Relaxed structures from a DFT study of B on Si's site next to interstitial H in HfSiO4 (I41/amd)

They can include metastable forms and reference structures, such as a clean host or a free molecule. Learned potentials proposed many of the starting structures, and made any amorphous part.

A periodic cell (BHHf30O120Si29, charge -2), relaxed in DD-r2SCAN (26.9% exact exchange):
181
Lattice="9.8282 3.2761 8.9057 3.2761 -9.8282 -8.9057 -3.2761 9.8282 -8.9057" pbc="T T T"
O -0.004 1.201 -15.91
O 1.203 -3.287 -14.426
O 1.196 -0.029 -13.78
Hf 3.26 0.015 -13.355
Si 0.013 3.278 -13.371
O 3.274 -2.073 -12.942
O 3.113 2.041 -12.938
O 0.001 2.065 -12.312
O 0.007 4.487 -12.302
Si 3.276 -3.283 -11.878
Si 3.337 3.278 -11.881
O 2.063 -0.035 -11.455
O 4.469 0.028 -11.457
O -2.076 6.543 -11.458
O 2.068 -3.289 -10.813
O 4.483 -3.284 -10.809
O 2.076 3.281 -10.813
O 4.413 3.281 -10.628
Si 3.273 -6.556 -10.391
Si 3.267 -0.001 -10.383
Hf 0.033 3.273 -10.408
Hf 6.535 3.275 -10.428
O 6.533 -1.195 -9.972
O 0.04 1.202 -10.013
O 6.556 1.218 -9.968
O 0 5.351 -9.978
O 3.278 -7.76 -9.32
O 3.27 -5.347 -9.324
O 3.291 -1.221 -9.331
O 3.251 1.193 -9.301
O 3.242 5.366 -9.297
Hf 3.274 -3.277 -8.91
Si 0.035 -0.011 -8.948
Si 6.541 0.007 -8.905
Hf 3.266 3.278 -8.885
Si -0.007 6.555 -8.907
O 1.207 -3.295 -8.5
O 5.341 -3.277 -8.491
O 1.196 3.288 -8.495
O 7.766 3.274 -8.478
O 5.34 3.279 -8.437
O 1.23 -0.015 -7.875
O 5.356 -6.545 -7.846
O 5.339 0.013 -7.83
O 7.753 0.003 -7.839
O -1.215 6.55 -7.84
O 1.197 6.564 -7.834
Hf 3.291 -6.554 -7.421
Si 6.55 -3.27 -7.424
Hf 3.256 0.005 -7.404
Si -0.007 3.285 -7.427
Si 6.562 3.276 -7.409
Hf 3.273 6.559 -7.419
O 3.272 -4.481 -7.007
O 3.272 -2.071 -7.012
O 3.27 2.074 -6.982
O 9.821 2.059 -7.009
O 3.265 4.496 -6.981
O 6.548 -4.475 -6.356
O 6.541 -2.063 -6.358
O 0.018 2.088 -6.358
O -0.008 4.495 -6.359
O -0.016 8.619 -6.357
O 6.568 2.069 -6.335
O 6.57 4.482 -6.335
Hf 6.588 -6.55 -5.927
Si 3.265 -3.273 -5.94
Hf 6.546 0.001 -5.933
Si 3.274 3.284 -5.921
Si 9.82 3.265 -5.943
Hf 6.554 6.55 -5.933
Hf -0.005 6.554 -5.933
O 4.471 -6.549 -5.559
O 2.083 0.003 -5.528
O 4.493 0.003 -5.502
O 8.616 -0.013 -5.524
O 2.064 6.559 -5.514
O 4.482 6.559 -5.513
O 8.619 6.558 -5.521
O 2.06 -3.283 -4.871
O 4.468 -3.252 -4.87
O 8.604 -3.282 -4.873
O 2.071 3.292 -4.85
O 4.486 3.284 -4.857
O 8.617 3.268 -4.87
O 2.05 9.834 -4.874
Hf 6.534 -3.288 -4.45
Si 3.267 0.008 -4.452
Si 9.822 -0.033 -4.453
Hf -0.005 3.257 -4.457
Hf 6.554 3.277 -4.433
Si 3.273 6.577 -4.444
B 9.121 -6.553 -4.102
O 6.39 -5.313 -4.032
O 6.548 -1.209 -4.036
O 0.017 1.219 -4.027
O 6.551 1.206 -4.028
O -0.002 5.338 -4.038
O 6.554 5.352 -4.03
O 6.551 7.767 -4.041
H 8.026 -6.553 -3.645
O 9.713 -5.403 -3.395
O 3.264 -1.199 -3.379
O 9.818 -1.241 -3.39
O 3.275 1.216 -3.376
O 9.818 1.183 -3.396
O 3.279 5.363 -3.378
O 3.263 7.788 -3.384
Hf 9.814 -3.375 -2.989
Hf 3.266 -3.272 -2.97
Si 6.544 -0.006 -2.965
Hf 9.828 3.264 -2.981
Si 6.56 6.564 -2.967
Hf 3.26 9.924 -2.99
Hf 3.285 3.289 -2.95
O 11.894 -3.296 -2.553
O 5.333 9.843 -2.554
O 7.739 -3.301 -2.548
O 5.325 -3.239 -2.537
O 1.213 3.285 -2.541
O 5.356 3.28 -2.546
O 7.763 3.275 -2.547
O 1.194 0.004 -1.905
O 5.333 -0.009 -1.904
O 7.755 -0.013 -1.906
O 5.346 6.572 -1.908
O 7.773 6.567 -1.911
Si 6.536 -3.269 -1.474
Hf 3.263 0.009 -1.484
Hf 9.822 -0.028 -1.5
Si 6.561 3.278 -1.456
Hf 3.28 6.578 -1.489
Si 6.541 9.825 -1.488
O 9.839 -4.497 -1.063
O 3.255 -2.063 -1.065
O 9.821 -2.086 -1.069
O 3.299 2.08 -1.054
O 9.857 2.051 -1.104
O 3.305 4.493 -1.056
O 6.557 -2.058 -0.411
O 6.554 2.047 -0.434
O 6.556 4.51 -0.436
O 6.542 8.621 -0.417
O 6.55 11.032 -0.42
Si 9.831 -3.285 0
Hf 6.546 0.025 0.004
Si 3.318 3.287 0.024
Hf 6.555 6.531 -0.001
O 2.058 0.005 0.415
O 4.47 -0.013 0.413
O 8.623 -0.011 0.405
O 4.478 6.576 0.411
O 8.62 6.557 0.408
O 8.637 3.277 0.967
O 8.622 -3.293 1.07
O 11.038 -3.282 1.069
O 4.501 3.281 1.115
Si 3.266 0 1.483
Si 9.828 -0.013 1.474
Hf 6.544 9.819 1.48
Hf 6.642 3.278 1.677
O 6.548 -1.218 1.918
O 6.537 1.176 1.881
O 6.537 5.377 1.88
O 6.551 7.77 1.915
O 9.819 -1.22 2.541
O 9.842 1.185 2.541
O 3.267 1.205 2.55
Hf 9.737 3.275 2.937
Si 6.541 0.004 2.973
Si 6.543 6.549 2.973
O 7.855 3.276 3.258
O 5.396 3.276 3.426
O 7.749 0.009 4.037
O 7.752 6.543 4.038
Hf 9.815 0.017 4.443
O 9.842 2.056 4.877
O 6.438 2.126 5.511
Si 9.809 3.276 5.922
O 8.618 3.275 7.009
Hf 9.814 3.273 8.893

A periodic cell (BHHf30O120Si29, charge +1, net moment 1 μB), relaxed in r2SCAN:
181
Lattice="9.8719 3.2906 8.956 3.2906 -9.8719 -8.956 -3.2906 9.8719 -8.956" pbc="T T T"
O 0 1.214 -16.002
O 1.217 -3.291 -14.51
O 1.214 -0.002 -13.848
Hf 3.283 -0.007 -13.43
Si -0.009 3.284 -13.427
O 3.293 -2.077 -13.015
O 3.27 2.078 -13.015
O -0.008 4.502 -12.355
O -0.004 2.07 -12.348
Si 3.29 -3.291 -11.938
Si 3.279 3.291 -11.935
O 2.073 -0.007 -11.519
O 4.507 0.018 -11.532
O -2.078 6.582 -11.528
O 2.076 -3.29 -10.862
O 4.506 -3.295 -10.863
O 2.067 3.29 -10.858
O 4.494 3.276 -10.865
Si 3.284 -6.585 -10.453
Si 3.293 0.001 -10.45
Hf 6.559 3.304 -10.478
Hf -0.006 3.284 -10.439
O 6.585 1.23 -10.088
O 6.585 -1.201 -10.047
O -0.017 1.206 -10.008
O -0.005 5.363 -10.028
O 3.285 -7.802 -9.38
O 3.281 -5.372 -9.375
O 3.304 -1.215 -9.376
O 3.286 1.213 -9.371
O 3.285 5.364 -9.37
Hf 3.291 -3.294 -8.956
Si 6.591 0.022 -8.983
Hf 9.868 3.29 -8.954
Si 0 6.58 -8.955
Hf 3.284 3.29 -8.948
O 7.792 3.294 -8.557
O 1.212 -3.294 -8.538
O 5.368 -3.296 -8.536
O 1.205 3.284 -8.53
O 5.365 3.291 -8.549
O 5.369 -6.579 -7.863
O 1.219 -0.016 -7.87
O 5.379 0.025 -7.902
O 7.802 0.021 -7.901
O -1.214 6.58 -7.878
O 1.213 6.579 -7.876
Hf 3.284 -6.584 -7.467
Si 6.582 -3.291 -7.46
Hf 3.317 0 -7.477
Si -0.009 3.277 -7.455
Si 6.583 3.292 -7.474
Hf 3.289 6.583 -7.46
O 3.289 -4.508 -7.047
O 3.295 -2.074 -7.049
O 3.292 2.075 -7.044
O 9.871 2.078 -7.048
O 3.291 4.506 -7.044
O 6.6 -4.507 -6.378
O 6.577 -2.072 -6.39
O -0.006 2.055 -6.38
O 6.587 2.079 -6.394
O -0.009 4.491 -6.375
O 6.581 4.503 -6.393
O 0.001 8.662 -6.383
Si 3.29 -3.291 -5.974
Hf 0.095 -0.028 -5.959
Hf 6.594 0.007 -5.98
Si 3.297 3.291 -5.968
Si 9.871 3.29 -5.968
Hf 0 6.581 -5.972
Hf 6.58 6.573 -5.974
Hf 6.554 -6.581 -5.935
O 2.108 -0.002 -5.555
O 4.523 0.004 -5.559
O 8.662 -0.007 -5.559
O 2.076 6.584 -5.551
O 4.503 6.589 -5.555
O 8.656 6.575 -5.556
O 4.501 -6.585 -5.547
O 2.076 -3.286 -4.897
O 4.504 -3.295 -4.896
O 8.649 -3.261 -4.886
O 2.082 3.291 -4.89
O 4.508 3.291 -4.889
O 8.659 3.287 -4.889
O 2.078 9.867 -4.891
Hf 6.569 -3.28 -4.472
Si 3.323 0.003 -4.47
Si 9.875 -0.011 -4.477
Hf 0.025 3.3 -4.472
Hf 6.584 3.288 -4.481
Si 3.291 6.585 -4.475
O 6.565 -5.367 -4.057
O 6.58 -1.213 -4.06
O 0.037 1.214 -4.065
O 6.587 1.215 -4.064
O -0.007 5.366 -4.059
O 6.58 5.362 -4.062
O 6.583 7.791 -4.058
O 9.798 -5.436 -3.461
O 3.302 -1.214 -3.4
O 9.887 -1.239 -3.415
O 3.299 1.217 -3.395
O 9.87 1.2 -3.394
O 3.293 5.372 -3.394
O 3.289 7.804 -3.401
Hf 3.289 -3.294 -2.983
Hf 9.859 -3.32 -3
Si 6.582 0.002 -2.986
Hf 3.3 3.296 -2.972
Hf 9.867 3.283 -2.975
Si 6.58 6.575 -2.985
Hf 3.291 9.876 -3.017
O 5.364 -3.29 -2.567
O 7.792 -3.301 -2.567
O 11.946 -3.308 -2.585
O 1.218 3.298 -2.563
O 5.369 3.289 -2.561
O 7.796 3.287 -2.561
O 5.365 9.889 -2.577
O 1.205 -0.006 -1.905
O 5.369 0.005 -1.905
O 7.796 -0.004 -1.907
O 5.366 6.579 -1.907
O 7.79 6.574 -1.903
Si 6.577 -3.294 -1.49
Hf 3.29 0.002 -1.485
Hf 9.874 -0.009 -1.492
Si 6.582 3.288 -1.487
Hf 3.288 6.586 -1.487
Si 6.579 9.877 -1.496
O 9.869 -4.511 -1.1
O 3.292 -2.075 -1.073
O 9.87 -2.086 -1.086
O 3.304 2.08 -1.057
O 9.853 2.069 -1.057
O 3.312 4.507 -1.054
O 6.578 -2.077 -0.416
O 6.58 2.08 -0.397
O 6.581 4.498 -0.4
O 6.578 8.66 -0.422
O 6.583 11.091 -0.42
Si 9.868 -3.297 -0.009
Hf 6.583 -0.006 -0.007
Si 3.299 3.293 0.024
Si 9.857 3.281 0.023
Hf 6.574 6.588 -0.011
O 2.079 0.007 0.422
O 4.514 0.014 0.428
O 8.651 -0.006 0.422
O 4.507 6.591 0.42
O 8.642 6.566 0.433
O 8.654 -3.299 1.067
O 11.082 -3.303 1.067
O 4.507 3.288 1.13
O 8.657 3.283 1.137
Si 3.294 0.007 1.499
Si 9.869 -0.009 1.492
Hf 6.569 3.294 1.49
Hf 6.584 9.88 1.49
O 6.576 -1.189 1.902
O 6.529 5.347 1.935
O 6.588 7.792 1.908
O 6.611 1.265 1.968
O 9.876 -1.221 2.57
O 3.304 1.222 2.581
O 9.859 1.21 2.571
Si 6.587 0.01 2.993
Si 6.555 6.588 2.983
O 5.439 3.271 3.568
O 7.746 3.527 3.567
H 7.865 4.494 3.67
O 7.791 6.473 4.039
O 7.803 -0.019 4.064
Hf 9.878 -0.015 4.48
B 6.498 3.331 4.579
O 9.883 2.079 4.876
O 6.578 2.149 5.39
Si 9.871 3.287 5.965
O 8.633 3.281 7.011

A periodic cell (BHHf30O120Si29), relaxed in r2SCAN:
181
Lattice="9.8719 3.2906 8.956 3.2906 -9.8719 -8.956 -3.2906 9.8719 -8.956" pbc="T T T"
O -0.001 1.213 -16.003
O 1.215 -3.298 -14.51
O 1.209 -0.007 -13.849
Hf 3.283 -0.002 -13.43
Si 0.001 3.288 -13.435
O 3.287 -2.081 -13.018
O 3.265 2.075 -12.997
O -0.008 2.072 -12.359
O -0.009 4.504 -12.358
Si 3.289 -3.295 -11.941
Si 3.257 3.292 -11.924
O 2.071 -0.008 -11.523
O 4.497 -0.002 -11.527
O -2.084 6.579 -11.527
O 2.075 -3.297 -10.865
O 4.504 -3.295 -10.865
O 2.046 3.292 -10.854
O 4.462 3.294 -10.838
Si 3.283 -6.587 -10.454
Hf 6.561 3.283 -10.483
Si 3.286 -0.002 -10.448
Hf -0.015 3.287 -10.445
O 6.582 1.218 -10.056
O 6.578 -1.208 -10.039
O 0.003 1.207 -10.034
O -0.011 5.369 -10.031
O 3.29 -7.8 -9.376
O 3.285 -5.372 -9.377
O 3.298 -1.218 -9.374
O 3.285 1.212 -9.37
O 3.278 5.373 -9.366
Hf 3.289 -3.295 -8.957
Si 0.006 -0.016 -8.97
Si 6.586 0.007 -8.969
Si -0.003 6.583 -8.956
Hf 3.284 3.295 -8.948
O 1.214 -3.303 -8.541
O 5.364 -3.296 -8.536
O 1.207 3.302 -8.537
O 5.364 3.29 -8.542
O 7.795 3.289 -8.55
O 5.38 -6.577 -7.868
O 1.229 -0.014 -7.895
O 5.373 0.013 -7.889
O 7.798 0.008 -7.89
O -1.217 6.582 -7.88
O 1.211 6.582 -7.877
Hf 3.302 -6.584 -7.464
Si 6.577 -3.291 -7.458
Hf 3.31 0.003 -7.468
Si -0.004 3.29 -7.462
Si 6.583 3.289 -7.471
Hf 3.29 6.59 -7.46
O 3.289 -4.506 -7.048
O 3.291 -2.074 -7.046
O 3.293 2.08 -7.042
O 9.869 2.075 -7.049
O 3.291 4.511 -7.04
O 6.587 -4.502 -6.374
O 6.569 -2.071 -6.388
O 0.029 2.072 -6.394
O 6.585 2.077 -6.39
O -0.018 4.501 -6.38
O 6.583 4.502 -6.39
O -0.012 8.658 -6.387
Si 3.286 -3.29 -5.972
Hf 0.067 -0.018 -6.004
Hf 6.59 0.004 -5.973
Si 3.296 3.295 -5.966
Si 9.869 3.288 -5.972
Hf -0.002 6.583 -5.97
Hf 6.583 6.574 -5.976
Hf 6.608 -6.581 -5.934
O 4.512 -6.582 -5.55
O 2.11 0.011 -5.558
O 4.524 0.006 -5.55
O 8.659 -0.011 -5.557
O 2.075 6.585 -5.551
O 4.504 6.589 -5.554
O 8.66 6.582 -5.559
O 2.07 -3.29 -4.898
O 4.497 -3.29 -4.892
O 8.642 -3.261 -4.892
O 2.082 3.298 -4.887
O 4.508 3.294 -4.887
O 8.655 3.285 -4.894
O 2.063 9.86 -4.9
Hf 6.567 -3.285 -4.472
Si 3.314 0.008 -4.47
Si 9.872 -0.021 -4.478
Hf 0.017 3.289 -4.479
Hf 6.583 3.29 -4.473
Si 3.29 6.594 -4.474
O 6.576 -1.213 -4.058
O 0.016 1.217 -4.071
O 6.584 1.216 -4.059
O -0.006 5.361 -4.059
O 6.581 5.367 -4.063
O 6.576 7.797 -4.06
O 6.558 -5.364 -4.043
O 9.711 -5.459 -3.463
O 3.294 -1.21 -3.4
O 9.88 -1.247 -3.413
O 3.298 1.222 -3.392
O 9.867 1.194 -3.403
O 3.292 5.377 -3.395
O 3.286 7.813 -3.403
Hf 3.282 -3.291 -2.984
Hf 9.849 -3.34 -3.003
Si 6.578 0.002 -2.982
Hf 3.301 3.301 -2.969
Hf 9.869 3.281 -2.988
Si 6.576 6.581 -2.987
Hf 3.273 9.909 -3.009
O 5.357 -3.284 -2.563
O 7.785 -3.292 -2.566
O 11.942 -3.316 -2.581
O 1.217 3.296 -2.564
O 5.374 3.296 -2.559
O 7.797 3.289 -2.558
O 5.356 9.895 -2.573
O 1.202 0.001 -1.913
O 5.364 0.004 -1.904
O 7.794 -0.004 -1.909
O 5.362 6.581 -1.908
O 7.787 6.578 -1.907
Si 6.571 -3.286 -1.487
Hf 3.285 0.007 -1.485
Hf 9.871 -0.019 -1.5
Si 6.585 3.291 -1.474
Hf 3.288 6.592 -1.49
Si 6.571 9.875 -1.496
O 9.871 -4.516 -1.105
O 3.286 -2.072 -1.073
O 9.869 -2.093 -1.088
O 3.313 2.084 -1.055
O 9.885 2.062 -1.089
O 3.317 4.509 -1.055
O 6.577 -2.07 -0.412
O 6.577 2.075 -0.402
O 6.583 4.505 -0.398
O 6.573 8.659 -0.42
O 6.58 11.089 -0.42
Hf 13.154 -6.581 -0.008
Si 9.874 -3.306 -0.012
Hf 6.581 0.011 0.004
Si 3.317 3.296 0.028
Hf 6.573 6.579 -0.002
O 2.073 0.008 0.418
O 4.505 0.007 0.429
O 8.656 -0.009 0.41
O 4.501 6.596 0.422
O 8.648 6.571 0.424
O 8.658 -3.306 1.066
O 11.088 -3.305 1.066
O 4.523 3.294 1.132
O 8.666 3.26 1.057
Si 3.285 0.006 1.499
Si 9.868 -0.013 1.486
Hf 6.582 9.875 1.49
Hf 6.601 3.304 1.559
O 6.585 -1.197 1.913
O 6.605 1.241 1.937
O 6.538 5.374 1.913
O 6.592 7.801 1.916
O 9.863 -1.222 2.567
O 3.288 1.216 2.582
O 9.866 1.205 2.559
Si 6.578 0.016 2.993
Si 6.558 6.586 2.985
O 7.881 3.461 3.367
O 5.401 3.272 3.548
H 7.8 4.317 3.812
O 7.787 0.022 4.074
O 7.783 6.484 4.054
Hf 9.867 0 4.478
B 6.122 3.261 4.739
O 9.895 2.075 4.875
O 6.414 2.14 5.509
Si 9.863 3.286 5.954
O 8.635 3.286 7.014

A periodic cell (BHHf30O120Si29, charge -2), relaxed in r2SCAN:
181
Lattice="9.8719 3.2906 8.956 3.2906 -9.8719 -8.956 -3.2906 9.8719 -8.956" pbc="T T T"
O -0.004 1.209 -16.001
O 1.211 -3.302 -14.509
O 1.203 -0.03 -13.856
Hf 3.274 0.015 -13.43
Si 0.013 3.293 -13.447
O 3.289 -2.08 -13.017
O 3.124 2.048 -13.014
O 0.002 2.072 -12.38
O 0.008 4.509 -12.37
Si 3.29 -3.297 -11.945
Si 3.352 3.293 -11.949
O 2.069 -0.034 -11.522
O 4.491 0.03 -11.524
O -2.084 6.572 -11.525
O 2.075 -3.304 -10.872
O 4.505 -3.299 -10.868
O 2.084 3.295 -10.873
O 4.435 3.296 -10.685
Si 3.287 -6.585 -10.45
Hf 0.034 3.288 -10.467
Hf 6.565 3.29 -10.484
Si 3.281 -0.001 -10.442
O 0.039 1.21 -10.07
O 6.562 -1.202 -10.03
O 6.584 1.225 -10.026
O 0 5.373 -10.036
O 3.293 -7.797 -9.371
O 3.284 -5.369 -9.375
O 3.306 -1.228 -9.382
O 3.265 1.2 -9.352
O 3.256 5.387 -9.347
Hf 3.289 -3.291 -8.961
Si 0.035 -0.011 -8.998
Si 6.57 0.007 -8.955
Si -0.007 6.584 -8.957
Hf 3.281 3.292 -8.934
O 1.215 -3.309 -8.55
O 5.363 -3.292 -8.542
O 1.203 3.302 -8.546
O 5.362 3.294 -8.486
O 7.803 3.289 -8.528
O 5.378 -6.574 -7.889
O 1.237 -0.015 -7.918
O 5.36 0.014 -7.873
O 7.789 0.004 -7.882
O -1.223 6.579 -7.883
O 1.204 6.593 -7.877
Hf 3.305 -6.583 -7.463
Si 6.579 -3.285 -7.467
Si -0.008 3.3 -7.469
Hf 3.287 6.588 -7.461
Hf 3.27 0.005 -7.445
Si 6.591 3.29 -7.45
O 3.286 -2.078 -7.053
O 9.865 2.066 -7.05
O 3.286 -4.503 -7.049
O 3.285 2.081 -7.024
O 3.279 4.518 -7.022
O 6.576 -4.497 -6.391
O 6.571 -2.07 -6.392
O 0.018 2.095 -6.393
O 6.598 2.076 -6.369
O -0.008 4.516 -6.393
O 6.599 4.504 -6.369
O -0.016 8.655 -6.391
Hf 6.617 -6.579 -5.963
Si 3.28 -3.287 -5.974
Hf 6.576 0.001 -5.967
Si 3.289 3.299 -5.955
Si 9.864 3.28 -5.977
Hf -0.005 6.583 -5.967
Hf 6.583 6.579 -5.966
O 4.493 -6.578 -5.593
O 2.09 0.003 -5.561
O 8.652 -0.013 -5.557
O 8.655 6.588 -5.554
O 4.516 0.003 -5.534
O 2.071 6.587 -5.547
O 4.504 6.589 -5.546
O 2.067 -3.297 -4.897
O 4.49 -3.265 -4.896
O 8.641 -3.298 -4.898
O 2.078 3.306 -4.876
O 4.508 3.298 -4.883
O 8.654 3.283 -4.895
O 2.058 9.88 -4.899
Hf 6.563 -3.303 -4.476
Si 3.281 0.008 -4.477
Si 9.865 -0.033 -4.478
Hf -0.005 3.271 -4.483
Hf 6.583 3.292 -4.458
Si 3.287 6.607 -4.469
B 9.166 -6.582 -4.127
O 6.416 -5.335 -4.058
O 6.578 -1.217 -4.061
O 0.014 1.227 -4.053
O 6.581 1.213 -4.052
O -0.002 5.359 -4.062
O 6.583 5.373 -4.055
O 6.579 7.804 -4.066
H 8.064 -6.582 -3.663
O 9.763 -5.426 -3.415
O 3.278 -1.207 -3.396
O 9.861 -1.249 -3.407
O 3.289 1.223 -3.393
O 9.862 1.19 -3.412
O 3.294 5.385 -3.395
O 3.277 7.825 -3.402
Hf 9.858 -3.391 -3.007
Hf 3.281 -3.286 -2.987
Si 6.573 -0.006 -2.982
Hf 3.3 3.303 -2.967
Hf 9.872 3.278 -2.997
Si 6.589 6.594 -2.984
Hf 3.274 9.97 -3.007
O 5.346 -3.254 -2.553
O 7.776 -3.317 -2.564
O 11.945 -3.311 -2.57
O 1.22 3.299 -2.557
O 5.377 3.294 -2.562
O 7.8 3.29 -2.563
O 5.355 9.887 -2.57
O 1.202 0.004 -1.915
O 5.355 -0.009 -1.913
O 7.792 -0.013 -1.915
O 5.368 6.601 -1.916
O 7.809 6.596 -1.92
Si 6.566 -3.283 -1.483
Hf 3.278 0.009 -1.493
Hf 9.865 -0.029 -1.509
Si 6.59 3.292 -1.464
Hf 3.295 6.607 -1.497
Si 6.57 9.869 -1.497
O 9.882 -4.519 -1.072
O 3.27 -2.07 -1.073
O 9.864 -2.093 -1.077
O 3.314 2.087 -1.062
O 9.899 2.058 -1.111
O 3.32 4.515 -1.064
O 6.587 -2.065 -0.411
O 6.583 2.054 -0.435
O 6.584 4.532 -0.437
O 6.571 8.657 -0.418
O 6.579 11.084 -0.421
Si 9.874 -3.3 0
Hf 6.575 0.025 0.004
Si 3.333 3.302 0.025
Hf 6.585 6.559 -0.001
O 2.065 0.005 0.415
O 4.493 -0.013 0.414
O 8.658 -0.01 0.406
O 4.5 6.605 0.412
O 8.655 6.586 0.409
O 8.673 3.292 0.976
O 8.658 -3.308 1.078
O 11.089 -3.297 1.077
O 4.523 3.296 1.124
Si 3.281 0 1.491
Si 9.871 -0.012 1.482
Hf 6.573 9.862 1.489
Hf 6.672 3.293 1.686
O 6.577 -1.225 1.926
O 6.567 1.184 1.891
O 6.567 5.398 1.89
O 6.58 7.807 1.924
O 9.862 -1.228 2.558
O 3.281 1.212 2.566
O 9.885 1.194 2.557
Si 6.57 0.004 2.989
Hf 9.778 3.289 2.953
Si 6.572 6.578 2.99
O 7.886 3.291 3.278
O 5.42 3.29 3.446
O 7.786 0.01 4.062
O 7.789 6.571 4.063
Hf 9.859 0.017 4.468
O 9.884 2.063 4.902
O 6.472 2.134 5.541
Si 9.852 3.29 5.955
O 8.654 3.29 7.05
Hf 9.858 3.288 8.943
